Relaxed structures from a DFT study of ZnF adsorbed on Ir(111)

They can include metastable forms and reference structures, such as a clean host or a free molecule. Learned potentials proposed many of the starting structures, and made any amorphous part.

A slab (FIr96Zn), relaxed in rev-vdW-DF2 with the first 64 atoms held:
98
Lattice="10.9144 0 0 -5.4572 9.4522 0 0 0 27.5" pbc="T T F"
Ir 1.364 0.788 6
Ir 4.093 0.788 6
Ir 6.822 0.788 6
Ir 9.55 0.788 6
Ir 0 3.151 6
Ir 2.729 3.151 6
Ir 5.457 3.151 6
Ir 8.186 3.151 6
Ir -1.364 5.514 6
Ir 1.364 5.514 6
Ir 4.093 5.514 6
Ir 6.822 5.514 6
Ir -2.729 7.877 6
Ir 0 7.877 6
Ir 2.729 7.877 6
Ir 5.457 7.877 6
Ir 0 0 8.228
Ir 2.729 0 8.228
Ir 5.457 0 8.228
Ir 8.186 0 8.228
Ir -1.364 2.363 8.228
Ir 1.364 2.363 8.228
Ir 4.093 2.363 8.228
Ir 6.822 2.363 8.228
Ir -2.729 4.726 8.228
Ir 0 4.726 8.228
Ir 2.729 4.726 8.228
Ir 5.457 4.726 8.228
Ir -4.093 7.089 8.228
Ir -1.364 7.089 8.228
Ir 1.364 7.089 8.228
Ir 4.093 7.089 8.228
Ir 0 1.575 10.456
Ir 2.729 1.575 10.456
Ir 5.457 1.575 10.456
Ir 8.186 1.575 10.456
Ir -1.364 3.938 10.456
Ir 1.364 3.938 10.456
Ir 4.093 3.938 10.456
Ir 6.822 3.938 10.456
Ir -2.729 6.301 10.456
Ir 0 6.301 10.456
Ir 2.729 6.301 10.456
Ir 5.457 6.301 10.456
Ir -4.093 8.665 10.456
Ir -1.364 8.665 10.456
Ir 1.364 8.665 10.456
Ir 4.093 8.665 10.456
Ir 1.364 0.788 12.684
Ir 4.093 0.788 12.684
Ir 6.822 0.788 12.684
Ir 9.55 0.788 12.684
Ir 0 3.151 12.684
Ir 2.729 3.151 12.684
Ir 5.457 3.151 12.684
Ir 8.186 3.151 12.684
Ir -1.364 5.514 12.684
Ir 1.364 5.514 12.684
Ir 4.093 5.514 12.684
Ir 6.822 5.514 12.684
Ir -2.729 7.877 12.684
Ir 0 7.877 12.684
Ir 2.729 7.877 12.684
Ir 5.457 7.877 12.684
Ir -1.359 2.36 14.903
Ir 1.369 2.359 14.899
Ir 4.097 2.361 14.904
Ir 6.826 2.365 14.904
Ir -2.726 4.728 14.901
Ir 0.004 4.723 14.9
Ir 2.735 4.724 14.899
Ir 5.466 4.728 14.902
Ir -4.088 7.086 14.916
Ir -1.364 7.086 14.901
Ir 1.369 7.086 14.903
Ir 4.102 7.087 14.902
Ir -5.451 9.445 14.902
Ir -2.726 9.443 14.902
Ir 0.001 9.448 14.904
Ir 2.735 9.448 14.906
Ir 0.013 1.572 17.082
Ir 2.741 1.571 17.083
Ir 5.47 1.568 17.083
Ir 8.198 1.569 17.084
Ir -1.349 3.929 17.083
Ir 1.378 3.93 17.081
Ir 4.103 3.929 17.083
Ir 6.835 3.919 17.082
Ir -2.69 6.279 17.105
Ir 0.016 6.293 17.083
Ir 2.739 6.292 17.082
Ir 5.445 6.282 17.105
Ir -4.082 8.685 17.105
Ir -1.341 8.662 17.082
Ir 1.376 8.657 17.084
Ir 4.093 8.664 17.081
Zn -4.08 7.082 19.192
F -4.063 7.07 20.958

A slab (FIr96Zn), relaxed in rev-vdW-DF2 with the first 64 atoms held:
98
Lattice="10.9144 0 0 -5.4572 9.4522 0 0 0 27.5" pbc="T T F"
Ir 1.364 0.788 6
Ir 4.093 0.788 6
Ir 6.822 0.788 6
Ir 9.55 0.788 6
Ir 0 3.151 6
Ir 2.729 3.151 6
Ir 5.457 3.151 6
Ir 8.186 3.151 6
Ir -1.364 5.514 6
Ir 1.364 5.514 6
Ir 4.093 5.514 6
Ir 6.822 5.514 6
Ir -2.729 7.877 6
Ir 0 7.877 6
Ir 2.729 7.877 6
Ir 5.457 7.877 6
Ir 0 0 8.228
Ir 2.729 0 8.228
Ir 5.457 0 8.228
Ir 8.186 0 8.228
Ir -1.364 2.363 8.228
Ir 1.364 2.363 8.228
Ir 4.093 2.363 8.228
Ir 6.822 2.363 8.228
Ir -2.729 4.726 8.228
Ir 0 4.726 8.228
Ir 2.729 4.726 8.228
Ir 5.457 4.726 8.228
Ir -4.093 7.089 8.228
Ir -1.364 7.089 8.228
Ir 1.364 7.089 8.228
Ir 4.093 7.089 8.228
Ir 0 1.575 10.456
Ir 2.729 1.575 10.456
Ir 5.457 1.575 10.456
Ir 8.186 1.575 10.456
Ir -1.364 3.938 10.456
Ir 1.364 3.938 10.456
Ir 4.093 3.938 10.456
Ir 6.822 3.938 10.456
Ir -2.729 6.301 10.456
Ir 0 6.301 10.456
Ir 2.729 6.301 10.456
Ir 5.457 6.301 10.456
Ir -4.093 8.665 10.456
Ir -1.364 8.665 10.456
Ir 1.364 8.665 10.456
Ir 4.093 8.665 10.456
Ir 1.364 0.788 12.684
Ir 4.093 0.788 12.684
Ir 6.822 0.788 12.684
Ir 9.55 0.788 12.684
Ir 0 3.151 12.684
Ir 2.729 3.151 12.684
Ir 5.457 3.151 12.684
Ir 8.186 3.151 12.684
Ir -1.364 5.514 12.684
Ir 1.364 5.514 12.684
Ir 4.093 5.514 12.684
Ir 6.822 5.514 12.684
Ir -2.729 7.877 12.684
Ir 0 7.877 12.684
Ir 2.729 7.877 12.684
Ir 5.457 7.877 12.684
Ir 0.004 -0.001 14.903
Ir 5.464 0.001 14.903
Ir 8.192 0.002 14.902
Ir -1.362 2.362 14.907
Ir 1.367 2.36 14.903
Ir 4.101 2.36 14.903
Ir 6.831 2.362 14.908
Ir -2.723 4.718 14.908
Ir 0.001 4.72 14.902
Ir 2.733 4.723 14.903
Ir 5.465 4.721 14.905
Ir -4.086 7.083 14.903
Ir -1.361 7.083 14.903
Ir 1.369 7.087 14.904
Ir 4.098 7.086 14.903
Ir -2.723 9.449 14.9
Ir 8.2 1.541 17.104
Ir 0.023 1.562 17.088
Ir 2.743 1.566 17.083
Ir 5.462 1.562 17.087
Ir -1.327 3.943 17.104
Ir 1.383 3.93 17.083
Ir 4.101 3.931 17.083
Ir 6.811 3.945 17.103
Ir -2.715 6.304 17.087
Ir 0.016 6.296 17.083
Ir 2.741 6.294 17.084
Ir 5.468 6.298 17.083
Ir -4.078 8.656 17.083
Ir -1.351 8.657 17.084
Ir 1.376 8.653 17.083
Ir 4.109 8.653 17.083
Zn 8.187 3.15 19.19
F 8.199 3.144 20.954

A slab (FIr96Zn), relaxed in rev-vdW-DF2 with the first 64 atoms held:
98
Lattice="10.9144 0 0 -5.4572 9.4522 0 0 0 27.5" pbc="T T F"
Ir 1.364 0.788 6
Ir 4.093 0.788 6
Ir 6.822 0.788 6
Ir 9.55 0.788 6
Ir 0 3.151 6
Ir 2.729 3.151 6
Ir 5.457 3.151 6
Ir 8.186 3.151 6
Ir -1.364 5.514 6
Ir 1.364 5.514 6
Ir 4.093 5.514 6
Ir 6.822 5.514 6
Ir -2.729 7.877 6
Ir 0 7.877 6
Ir 2.729 7.877 6
Ir 5.457 7.877 6
Ir 0 0 8.228
Ir 2.729 0 8.228
Ir 5.457 0 8.228
Ir 8.186 0 8.228
Ir -1.364 2.363 8.228
Ir 1.364 2.363 8.228
Ir 4.093 2.363 8.228
Ir 6.822 2.363 8.228
Ir -2.729 4.726 8.228
Ir 0 4.726 8.228
Ir 2.729 4.726 8.228
Ir 5.457 4.726 8.228
Ir -4.093 7.089 8.228
Ir -1.364 7.089 8.228
Ir 1.364 7.089 8.228
Ir 4.093 7.089 8.228
Ir 0 1.575 10.456
Ir 2.729 1.575 10.456
Ir 5.457 1.575 10.456
Ir 8.186 1.575 10.456
Ir -1.364 3.938 10.456
Ir 1.364 3.938 10.456
Ir 4.093 3.938 10.456
Ir 6.822 3.938 10.456
Ir -2.729 6.301 10.456
Ir 0 6.301 10.456
Ir 2.729 6.301 10.456
Ir 5.457 6.301 10.456
Ir -4.093 8.665 10.456
Ir -1.364 8.665 10.456
Ir 1.364 8.665 10.456
Ir 4.093 8.665 10.456
Ir 1.364 0.788 12.684
Ir 4.093 0.788 12.684
Ir 6.822 0.788 12.684
Ir 9.55 0.788 12.684
Ir 0 3.151 12.684
Ir 2.729 3.151 12.684
Ir 5.457 3.151 12.684
Ir 8.186 3.151 12.684
Ir -1.364 5.514 12.684
Ir 1.364 5.514 12.684
Ir 4.093 5.514 12.684
Ir 6.822 5.514 12.684
Ir -2.729 7.877 12.684
Ir 0 7.877 12.684
Ir 2.729 7.877 12.684
Ir 5.457 7.877 12.684
Ir -1.359 2.36 14.9
Ir 1.371 2.364 14.903
Ir 4.098 2.366 14.903
Ir 6.825 2.363 14.903
Ir -2.727 4.723 14.903
Ir 0.008 4.724 14.903
Ir 2.738 4.726 14.908
Ir 5.458 4.725 14.907
Ir -1.36 7.087 14.903
Ir 1.372 7.085 14.905
Ir 4.098 7.082 14.908
Ir 6.822 7.083 14.902
Ir 2.734 9.447 14.903
Ir 5.459 9.446 14.903
Ir -2.725 9.451 14.903
Ir 0.004 9.45 14.903
Ir 0.012 1.568 17.084
Ir 2.74 1.565 17.083
Ir 5.472 1.565 17.083
Ir 8.2 1.568 17.083
Ir -1.351 3.93 17.083
Ir 1.368 3.926 17.087
Ir 4.106 3.907 17.105
Ir 6.844 3.926 17.088
Ir -2.711 6.294 17.083
Ir 0.007 6.295 17.083
Ir 2.716 6.309 17.102
Ir 5.493 6.307 17.103
Ir -4.079 8.66 17.083
Ir -1.353 8.658 17.084
Ir 1.374 8.662 17.083
Ir 4.106 8.667 17.088
Zn 4.093 5.506 19.191
F 4.107 5.53 20.955
